Relaxed surfaces of HfTi3N4 (Cmmm)

Miller indices refer to the conventional cell with roughly a = 6.1 Å, b = 8.6 Å, c = 3.1 Å. A slab's termination, or an adsorbate's site, needn't be the most stable one. Unless it was free, the lattice is the bulk crystal's, which may come from another functional.

A (010) slab (3 Hf, 12 N and 9 Ti atoms), relaxed in r2SCAN with the first 8 atoms held:
24
Lattice="3.0602 0 0 0 6.0981 0 0 0 25.8203" pbc="T T F"
Ti 1.53 1.525 11.847
N 0 3.049 11.815
Ti 1.53 4.574 11.847
N 0 0 11.879
Ti 0 0 14.005
N 1.53 1.481 14.005
Hf 0 3.049 14.005
N 1.53 4.617 14.005
N 0 0 7.495
N 0 3.049 7.507
Ti 1.53 1.565 7.667
Ti 1.53 4.533 7.667
Hf 0 0 9.713
N 1.53 1.569 9.686
Ti 0 3.049 9.712
N 1.53 4.529 9.686
Ti 1.53 1.536 16.134
Ti 1.53 4.562 16.134
N 0 0 16.175
N 0 3.049 16.184
Ti 0 3.049 18.149
Hf 0 0 18.252
N 1.53 1.568 18.369
N 1.53 4.53 18.369

A (201) slab (5 Hf, 20 N and 15 Ti atoms), relaxed in r2SCAN:
40
Lattice="6.106 0 0 0.0065 6.106 0 0 0 23.7016" pbc="T T F"
N 3.082 3.079 7.487
N 6.089 3.076 7.49
N 3.083 6.086 7.49
N 6.096 6.09 7.475
Hf 1.537 1.536 7.555
Ti 4.567 1.553 7.689
Ti 1.558 4.566 7.689
Ti 4.572 4.567 7.67
Hf 0.002 0.002 9.703
N 1.55 1.548 9.667
N 4.557 1.549 9.71
Ti 3.056 3.053 9.693
Ti 6.098 3.064 9.685
N 1.554 4.555 9.71
N 4.562 4.557 9.669
Ti 3.07 6.095 9.685
N 3.024 3.02 11.816
N 0.021 0.021 11.885
N 3.019 0.023 11.851
Ti 1.523 1.521 11.851
Ti 4.576 1.521 11.851
N 0.026 3.019 11.851
Ti 1.526 4.574 11.851
Hf 4.579 4.574 11.851
N 1.495 1.493 14.035
N 4.594 1.492 13.992
Hf 3.043 3.04 13.999
Ti 6.087 3.053 14.017
N 1.497 4.592 13.992
N 4.596 4.591 14.033
Ti 3.06 6.084 14.017
Ti 6.101 6.095 14.009
Ti 4.584 1.489 16.012
Ti 1.493 4.582 16.012
Ti 4.585 4.581 16.031
Hf 1.508 1.506 16.146
N 3.061 3.058 16.227
N 6.075 3.062 16.212
N 3.068 6.072 16.212
N 6.076 6.069 16.214
